Relaxed surfaces of BaNiO3 (P63/mmc)

Miller indices refer to the conventional cell with roughly a = 5.6 Å, c = 4.8 Å. A slab's termination, or an adsorbate's site, needn't be the most stable one. Unless it was free, the lattice is the bulk crystal's, which may come from another functional.

A (10-13) slab (14 Ba, 14 Ni and 42 O atoms), relaxed in r2SCAN+rVV10 with the first 27 atoms held:
70
Lattice="5.6161 0 0 2.808 15.3473 0 0 0 27.555" pbc="T T F"
Ba 2.808 1.04 11.641
O 1.564 7.261 12.115
O 4.052 7.261 12.115
Ni 5.616 2.951 12.27
O 4.372 13.988 12.424
O 6.86 13.988 12.424
Ba 2.808 4.861 12.898
O 5.616 4.685 12.955
Ni 2.808 8.312 13.024
Ba 2.808 11.764 13.149
O 5.616 11.94 13.092
O 1.244 2.637 13.623
O 4.372 2.637 13.623
Ni 5.616 13.674 13.778
O 4.052 9.364 13.932
O 7.18 9.364 13.932
Ba 5.616 0.237 14.406
O 2.808 0.061 14.463
Ni 5.616 3.688 14.531
O 2.808 7.316 14.6
Ba 5.616 7.14 14.657
O 4.372 13.36 15.131
O 6.86 13.36 15.131
Ni 2.808 9.05 15.285
O 1.244 4.74 15.44
O 4.372 4.74 15.44
Ba 5.616 10.96 15.914
O 7.329 12.464 8.233
Ba 2.813 10.046 8.723
O 5.667 10.513 8.685
O 0.713 1.111 8.911
Ni 5.939 12.124 9.219
O 1.473 7.99 9.576
O 4.115 7.98 9.562
O 5.75 13.953 9.945
Ba 2.906 14.053 9.885
Ni 5.727 2.201 9.992
Ba 5.6 5.895 10.17
O 2.799 5.789 10.308
O 4.431 11.937 10.488
Ni 2.798 7.525 10.675
O 6.908 11.89 10.695
O 4.442 3.244 10.871
O 1.209 3.29 10.91
Ba 5.597 9.469 11.345
O 5.627 1.211 11.502
O 2.802 9.339 11.504
Ni 5.625 12.946 11.487
Ba 2.809 2.446 16.137
O 5.621 2.711 16.145
O 2.808 10.783 16.067
Ni 5.624 14.388 16.057
O 1.628 8.727 16.701
O 4.044 8.697 16.651
O 4.119 0.104 16.832
Ni 5.623 4.451 16.816
O 1.611 0.073 17.052
Ba 2.802 6.263 17.107
O 5.592 6.251 17.511
Ni 2.924 9.777 17.574
Ba 2.894 13.23 17.637
O 5.739 13.384 17.6
O 1.303 4.21 18.23
O 4.359 4.202 18.256
Ni 5.954 15.208 18.301
O 3.568 10.859 18.644
Ba 5.723 1.68 18.736
O 2.985 1.546 18.762
Ni 5.621 5.232 18.961
O 7.33 14.839 19.32

A (10-13) slab (14 Ba, 14 Ni and 42 O atoms), relaxed in r2SCAN+rVV10 with the first 27 atoms held:
70
Lattice="5.6161 0 0 2.808 15.3473 0 0 0 27.555" pbc="T T F"
Ba 2.808 1.04 11.641
O 1.564 7.261 12.115
O 4.052 7.261 12.115
Ni 5.616 2.951 12.27
O 4.372 13.988 12.424
O 6.86 13.988 12.424
Ba 2.808 4.861 12.898
O 5.616 4.685 12.955
Ni 2.808 8.312 13.024
Ba 2.808 11.764 13.149
O 5.616 11.94 13.092
O 1.244 2.637 13.623
O 4.372 2.637 13.623
Ni 5.616 13.674 13.778
O 4.052 9.364 13.932
O 7.18 9.364 13.932
Ba 5.616 0.237 14.406
O 2.808 0.061 14.463
Ni 5.616 3.688 14.531
O 2.808 7.316 14.6
Ba 5.616 7.14 14.657
O 4.372 13.36 15.131
O 6.86 13.36 15.131
Ni 2.808 9.05 15.285
O 1.244 4.74 15.44
O 4.372 4.74 15.44
Ba 5.616 10.96 15.914
O 7.33 12.476 8.232
Ba 2.823 10.069 8.73
O 5.674 10.515 8.688
O 0.811 1.113 8.961
Ni 5.944 12.127 9.221
O 1.48 7.994 9.575
O 4.119 7.982 9.567
O 5.753 13.95 9.946
Ba 2.913 14.064 9.893
Ni 5.74 2.198 10
Ba 5.601 5.883 10.191
O 2.8 5.787 10.326
O 4.432 11.937 10.487
Ni 2.799 7.523 10.665
O 6.911 11.89 10.696
O 4.444 3.244 10.868
O 1.217 3.291 10.919
Ba 5.598 9.47 11.353
O 5.623 1.207 11.515
O 2.803 9.337 11.502
Ni 5.626 12.946 11.488
Ba 2.808 2.444 16.126
O 5.62 2.708 16.142
O 2.804 10.785 16.057
Ni 5.623 14.389 16.056
O 4.048 8.697 16.644
O 1.629 8.727 16.701
O 4.117 0.106 16.835
Ni 5.62 4.456 16.813
O 1.61 0.073 17.051
Ba 2.801 6.271 17.103
O 5.599 6.257 17.495
Ni 2.93 9.779 17.57
Ba 2.895 13.226 17.634
O 5.739 13.387 17.6
O 1.287 4.209 18.238
O 4.371 4.185 18.256
Ni 5.949 15.207 18.302
O 3.616 10.86 18.618
Ba 5.717 1.679 18.734
O 2.974 1.54 18.77
Ni 5.622 5.232 18.962
O 7.323 14.834 19.321

A (30-31) slab (28 Ba, 28 Ni and 84 O atoms), relaxed in r2SCAN+rVV10:
140
Lattice="11.2321 0 0 2.808 15.0809 0 0 0 26.5422" pbc="T T F"
O 3.365 12.833 8.239
O 1.194 3.313 8.346
O 10.003 3.326 8.336
Ni 2.811 14.407 8.29
O 11.224 5.815 8.431
Ba 2.814 5.925 8.443
Ba 8.397 5.88 8.433
O 4.373 3.608 8.526
O 6.815 3.601 8.526
O 5.603 6.087 8.534
O 10.027 0.562 8.634
Ni 11.215 1.975 8.587
O 1.166 0.562 8.768
O 8.401 12.85 8.834
Ni 5.588 2.18 8.912
Ba 10.685 13.733 9.047
Ba 6.022 13.664 9.072
O 4.31 1.002 9.175
O 6.868 0.995 9.181
Ni 11.217 4.249 9.364
Ni 5.597 4.534 9.509
O 9.987 7.891 9.829
O 12.499 7.87 9.823
Ba 8.443 10.523 9.79
Ba 2.873 10.639 9.819
O 4.361 8.203 9.929
O 6.87 8.173 9.927
O 11.267 10.45 9.873
O 5.647 10.736 9.992
Ni 11.231 6.542 10.126
Ni 5.606 6.839 10.221
O 11.209 2.543 10.298
O 1.238 5.151 10.447
O 9.973 5.166 10.448
Ba 2.784 2.748 10.542
Ba 8.42 2.712 10.526
O 5.594 2.934 10.535
O 4.341 5.491 10.569
O 6.857 5.483 10.567
Ni 11.256 8.835 10.828
Ni 5.628 9.117 10.942
O 12.499 12.506 11.307
Ba 0.006 0.035 11.438
Ba 5.587 0.155 11.437
O 10.021 12.488 11.362
O 4.393 12.761 11.436
O 6.868 12.779 11.498
O 11.253 14.975 11.469
O 2.787 0.153 11.589
Ni 11.27 11.118 11.601
Ni 5.634 11.39 11.727
O 11.241 7.263 11.867
O 10.025 9.762 11.904
O 12.514 9.754 11.886
O 5.614 7.549 11.968
O 4.379 10.041 12.003
O 6.877 10.03 12.02
Ba 8.421 7.337 12.137
Ba 2.811 7.375 12.159
Ni 11.265 13.366 12.424
Ni 5.607 13.633 12.551
O 7.207 1.902 12.918
O 9.694 1.913 12.926
Ba 5.59 4.648 12.936
Ba 11.22 4.634 12.91
O 1.533 2.18 13.036
O 4.018 2.189 13.04
O 8.425 4.414 13.053
Ni 8.448 0.548 13.214
O 2.764 4.681 13.18
Ni 2.784 0.819 13.328
O 11.277 11.767 13.362
O 5.615 12.034 13.489
O 10.023 14.259 13.503
O 12.507 14.268 13.506
Ba 2.82 11.814 13.633
Ba 8.45 11.8 13.606
O 4.346 14.535 13.616
O 6.834 14.546 13.624
Ni 8.434 2.815 13.991
Ni 2.775 3.082 14.118
Ba 5.62 9.111 14.405
Ba 11.229 9.073 14.384
O 7.164 6.417 14.522
O 9.661 6.407 14.539
O 4.015 6.686 14.638
O 8.427 8.899 14.575
O 1.526 6.694 14.656
O 2.799 9.185 14.675
Ni 8.406 5.058 14.815
Ni 2.771 5.33 14.941
O 8.445 1.214 14.953
O 7.172 3.669 15.044
Ba 5.645 1.212 15.105
Ba 11.226 1.332 15.105
O 2.788 1.473 15.073
O 9.647 3.687 15.106
O 1.541 3.942 15.235
O 4.019 3.96 15.18
Ni 8.412 7.331 15.6
Ni 2.784 7.613 15.714
O 7.183 10.965 15.975
O 9.699 10.957 15.974
O 8.446 13.514 16.007
Ba 5.62 13.735 16.016
Ba 11.256 13.7 16
O 4.067 11.282 16.094
O 12.802 11.297 16.096
O 2.832 13.905 16.244
Ni 8.434 9.609 16.321
Ni 2.809 9.906 16.416
O 8.393 5.712 16.55
O 9.679 8.245 16.613
O 7.171 8.275 16.615
Ba 11.167 5.809 16.723
O 2.773 5.998 16.669
O 4.053 8.557 16.713
O 12.774 8.578 16.719
Ba 5.597 5.925 16.752
Ni 8.443 11.914 17.033
Ni 2.824 12.198 17.178
O 4.364 0.372 17.361
O 6.923 0.365 17.367
Ba 3.355 2.715 17.495
Ba 8.018 2.784 17.47
Ni 8.452 14.267 17.631
O 5.639 3.598 17.708
O 10.066 0.805 17.775
O 1.205 0.805 17.908
O 8.437 10.361 18.009
O 7.225 12.847 18.016
O 9.667 12.839 18.016
Ni 2.825 14.473 17.956
Ba 11.227 10.522 18.099
O 2.816 10.633 18.111
Ba 5.643 10.568 18.11
O 4.037 13.121 18.206
O 12.846 13.135 18.196
Ni 11.229 2.041 18.252
O 10.675 3.614 18.303
